Relaxed surfaces of WTi4Si5As5 (P4/n)

Miller indices refer to the conventional cell with roughly a = 7.7 Å, c = 7.8 Å. A slab's termination, or an adsorbate's site, needn't be the most stable one. Unless it was free, the lattice is the bulk crystal's, which may come from another functional.

A (001) slab with H added as an adsorbate (20 As, 1 H, 20 Si, 16 Ti and 4 W atoms), relaxed in RPBE with the first 30 atoms held:
61
Lattice="7.8157 0 0 0 7.8157 0 0 0 28.7236" pbc="T T F"
As 5.101 0.326 6.183
As 6.622 3.582 6.183
As 3.582 5.101 6.183
As 0.326 6.622 6.183
As 1.954 1.954 6.354
Ti 7.409 1.158 7.141
Ti 4.315 2.749 7.141
Ti 1.158 4.315 7.141
Ti 2.749 7.409 7.141
W 5.862 5.862 7.27
Si 1.168 0.379 9.175
Si 3.529 1.168 9.175
Si 5.862 1.954 9.185
Si 0.379 2.74 9.175
Si 2.74 3.529 9.175
Si 5.08 4.293 9.217
Si 7.431 5.08 9.217
Si 1.954 5.862 9.185
Si 4.293 6.643 9.217
Si 6.643 7.431 9.217
W 1.954 1.954 11.146
Ti 5.082 0.405 11.206
Ti 6.642 3.502 11.206
Ti 3.502 5.082 11.206
Ti 0.405 6.642 11.206
As 7.442 1.163 12.21
As 4.282 2.745 12.21
As 1.163 4.282 12.21
As 5.862 5.862 12.233
As 2.745 7.442 12.21
As 5.072 0.376 14.013
As 1.954 1.954 13.993
As 6.652 3.531 14.013
As 3.531 5.072 14.013
As 0.376 6.652 14.013
Ti 7.413 1.173 15.022
Ti 4.311 2.735 15.022
Ti 1.173 4.311 15.022
Ti 2.735 7.413 15.022
W 5.862 5.862 15.066
Si 1.174 0.381 17.015
Si 3.527 1.174 17.015
Si 5.862 1.954 17.045
Si 0.381 2.734 17.015
Si 2.734 3.527 17.015
Si 1.954 5.862 17.045
Si 5.081 4.294 17.055
Si 7.429 5.081 17.055
Si 4.294 6.642 17.055
Si 6.642 7.429 17.055
W 1.954 1.954 18.959
Ti 5.069 0.411 19.091
Ti 6.655 3.496 19.091
Ti 3.496 5.069 19.091
Ti 0.411 6.655 19.091
As 7.487 1.183 20.04
As 4.237 2.725 20.04
As 1.183 4.237 20.04
As 2.725 7.487 20.04
As 5.862 5.862 20.111
H 5.862 5.862 21.644

A (001) slab with H added as an adsorbate (20 As, 1 H, 20 Si, 16 Ti and 4 W atoms), relaxed in RPBE with the first 30 atoms held:
61
Lattice="7.8157 0 0 0 7.8157 0 0 0 28.7236" pbc="T T F"
As 5.101 0.326 6.183
As 6.622 3.582 6.183
As 3.582 5.101 6.183
As 0.326 6.622 6.183
As 1.954 1.954 6.354
Ti 7.409 1.158 7.141
Ti 4.315 2.749 7.141
Ti 1.158 4.315 7.141
Ti 2.749 7.409 7.141
W 5.862 5.862 7.27
Si 1.168 0.379 9.175
Si 3.529 1.168 9.175
Si 5.862 1.954 9.185
Si 0.379 2.74 9.175
Si 2.74 3.529 9.175
Si 5.08 4.293 9.217
Si 7.431 5.08 9.217
Si 1.954 5.862 9.185
Si 4.293 6.643 9.217
Si 6.643 7.431 9.217
W 1.954 1.954 11.146
Ti 5.082 0.405 11.206
Ti 6.642 3.502 11.206
Ti 3.502 5.082 11.206
Ti 0.405 6.642 11.206
As 7.442 1.163 12.21
As 4.282 2.745 12.21
As 1.163 4.282 12.21
As 5.862 5.862 12.233
As 2.745 7.442 12.21
As 5.072 0.373 14.014
As 1.954 1.954 13.996
As 6.651 3.535 14.014
As 3.535 5.072 14.014
As 0.373 6.651 14.014
Ti 7.409 1.177 15.019
Ti 4.314 2.731 15.019
Ti 1.177 4.314 15.019
Ti 2.731 7.409 15.019
W 5.862 5.862 15.081
Si 1.172 0.384 17.012
Si 3.524 1.172 17.012
Si 5.862 1.954 17.037
Si 0.384 2.736 17.012
Si 2.736 3.524 17.012
Si 1.954 5.862 17.037
Si 5.084 4.283 17.054
Si 7.441 5.084 17.054
Si 4.283 6.64 17.054
Si 6.64 7.441 17.054
W 1.954 1.954 18.991
Ti 5.055 0.409 19.086
Ti 6.668 3.499 19.086
Ti 3.499 5.055 19.086
Ti 0.409 6.668 19.086
As 5.862 5.862 19.852
As 7.451 1.173 20.021
As 4.273 2.735 20.021
As 1.173 4.273 20.021
As 2.735 7.451 20.021
H 1.954 1.954 20.745

A (001) slab with OH added as an adsorbate (20 As, 1 H, 1 O, 20 Si, 16 Ti and 4 W atoms), relaxed in RPBE with the first 30 atoms held:
62
Lattice="7.8157 0 0 0 7.8157 0 0 0 28.7236" pbc="T T F"
As 5.101 0.326 6.183
As 6.622 3.582 6.183
As 3.582 5.101 6.183
As 0.326 6.622 6.183
As 1.954 1.954 6.354
Ti 7.409 1.158 7.141
Ti 4.315 2.749 7.141
Ti 1.158 4.315 7.141
Ti 2.749 7.409 7.141
W 5.862 5.862 7.27
Si 1.168 0.379 9.175
Si 3.529 1.168 9.175
Si 5.862 1.954 9.185
Si 0.379 2.74 9.175
Si 2.74 3.529 9.175
Si 5.08 4.293 9.217
Si 7.431 5.08 9.217
Si 1.954 5.862 9.185
Si 4.293 6.643 9.217
Si 6.643 7.431 9.217
W 1.954 1.954 11.146
Ti 5.082 0.405 11.206
Ti 6.642 3.502 11.206
Ti 3.502 5.082 11.206
Ti 0.405 6.642 11.206
As 7.442 1.163 12.21
As 4.282 2.745 12.21
As 1.163 4.282 12.21
As 5.862 5.862 12.233
As 2.745 7.442 12.21
As 5.073 0.375 14.013
As 1.954 1.954 14
As 6.65 3.533 14.013
As 3.531 5.078 14.013
As 0.377 6.646 14.013
Ti 7.421 1.168 15.003
Ti 4.303 2.74 15.003
Ti 1.172 4.307 15.023
Ti 2.736 7.416 15.023
W 5.862 5.862 15.08
Si 3.533 1.177 17.015
Si 5.862 1.954 16.998
Si 0.375 2.731 17.015
Si 5.064 4.283 17.024
Si 1.954 5.862 17.04
Si 6.66 7.44 17.024
Si 1.189 0.387 17.054
Si 2.718 3.52 17.054
Si 7.435 5.068 17.066
Si 4.289 6.656 17.066
W 1.954 1.954 18.97
Ti 5.149 0.461 19.056
Ti 6.574 3.447 19.056
Ti 3.476 5.047 19.109
Ti 0.432 6.676 19.109
As 5.862 5.862 19.848
As 7.489 1.108 20.251
As 4.234 2.8 20.251
O 1.954 5.862 20.267
As 3.245 0.637 20.796
As 0.663 3.271 20.796
H 1.954 5.862 21.239

A (001) slab with OH added as an adsorbate (20 As, 1 H, 1 O, 20 Si, 16 Ti and 4 W atoms), relaxed in RPBE with the first 30 atoms held:
62
Lattice="7.8157 0 0 0 7.8157 0 0 0 28.7236" pbc="T T F"
As 5.101 0.326 6.183
As 6.622 3.582 6.183
As 3.582 5.101 6.183
As 0.326 6.622 6.183
As 1.954 1.954 6.354
Ti 7.409 1.158 7.141
Ti 4.315 2.749 7.141
Ti 1.158 4.315 7.141
Ti 2.749 7.409 7.141
W 5.862 5.862 7.27
Si 1.168 0.379 9.175
Si 3.529 1.168 9.175
Si 5.862 1.954 9.185
Si 0.379 2.74 9.175
Si 2.74 3.529 9.175
Si 5.08 4.293 9.217
Si 7.431 5.08 9.217
Si 1.954 5.862 9.185
Si 4.293 6.643 9.217
Si 6.643 7.431 9.217
W 1.954 1.954 11.146
Ti 5.082 0.405 11.206
Ti 6.642 3.502 11.206
Ti 3.502 5.082 11.206
Ti 0.405 6.642 11.206
As 7.442 1.163 12.21
As 4.282 2.745 12.21
As 1.163 4.282 12.21
As 5.862 5.862 12.233
As 2.745 7.442 12.21
As 5.071 0.377 14.014
As 1.954 1.954 13.995
As 6.652 3.532 14.014
As 3.532 5.072 14.014
As 0.377 6.652 14.014
Ti 7.413 1.173 15.021
Ti 4.31 2.736 15.022
Ti 1.172 4.311 15.021
Ti 2.736 7.413 15.022
W 5.861 5.862 15.065
Si 1.173 0.382 17.017
Si 3.527 1.174 17.018
Si 5.862 1.954 17.043
Si 0.38 2.735 17.016
Si 2.734 3.528 17.018
Si 1.954 5.862 17.043
Si 5.082 4.296 17.055
Si 7.428 5.082 17.054
Si 4.294 6.641 17.055
Si 6.641 7.428 17.054
W 1.953 1.956 18.96
Ti 5.065 0.41 19.088
Ti 6.661 3.496 19.084
Ti 3.495 5.068 19.09
Ti 0.412 6.658 19.083
As 7.486 1.185 20.043
As 4.241 2.724 20.034
As 5.864 5.86 20.045
As 2.719 7.486 20.037
As 1.185 4.238 20.063
O 5.768 5.912 21.901
H 6.551 5.456 22.258

A (001) slab (20 As, 20 Si, 16 Ti and 4 W atoms), relaxed in RPBE with the first 30 atoms held:
60
Lattice="7.8157 0 0 0 7.8157 0 0 0 28.7236" pbc="T T F"
As 5.101 0.326 6.183
As 6.622 3.582 6.183
As 3.582 5.101 6.183
As 0.326 6.622 6.183
As 1.954 1.954 6.354
Ti 7.409 1.158 7.141
Ti 4.315 2.749 7.141
Ti 1.158 4.315 7.141
Ti 2.749 7.409 7.141
W 5.862 5.862 7.27
Si 1.168 0.379 9.175
Si 3.529 1.168 9.175
Si 5.862 1.954 9.185
Si 0.379 2.74 9.175
Si 2.74 3.529 9.175
Si 5.08 4.293 9.217
Si 7.431 5.08 9.217
Si 1.954 5.862 9.185
Si 4.293 6.643 9.217
Si 6.643 7.431 9.217
W 1.954 1.954 11.146
Ti 5.082 0.405 11.206
Ti 6.642 3.502 11.206
Ti 3.502 5.082 11.206
Ti 0.405 6.642 11.206
As 7.442 1.163 12.21
As 4.282 2.745 12.21
As 1.163 4.282 12.21
As 5.862 5.862 12.233
As 2.745 7.442 12.21
As 5.072 0.374 14.015
As 1.954 1.954 13.991
As 6.652 3.534 14.015
As 3.535 5.071 14.016
As 0.373 6.652 14.016
Ti 7.411 1.174 15.019
Ti 4.312 2.734 15.019
Ti 1.173 4.312 15.019
Ti 2.735 7.411 15.019
W 5.862 5.862 15.079
Si 1.172 0.385 17.009
Si 3.523 1.172 17.01
Si 5.862 1.954 17.043
Si 0.384 2.736 17.01
Si 2.736 3.523 17.009
Si 1.954 5.862 17.042
Si 5.077 4.287 17.052
Si 7.436 5.077 17.052
Si 4.287 6.646 17.052
Si 6.647 7.436 17.052
W 1.954 1.954 18.953
Ti 5.064 0.405 19.084
Ti 6.66 3.503 19.084
Ti 3.502 5.065 19.081
Ti 0.406 6.659 19.081
As 5.862 5.862 19.877
As 7.489 1.193 20.036
As 4.234 2.715 20.036
As 1.194 4.234 20.043
As 2.714 7.489 20.043
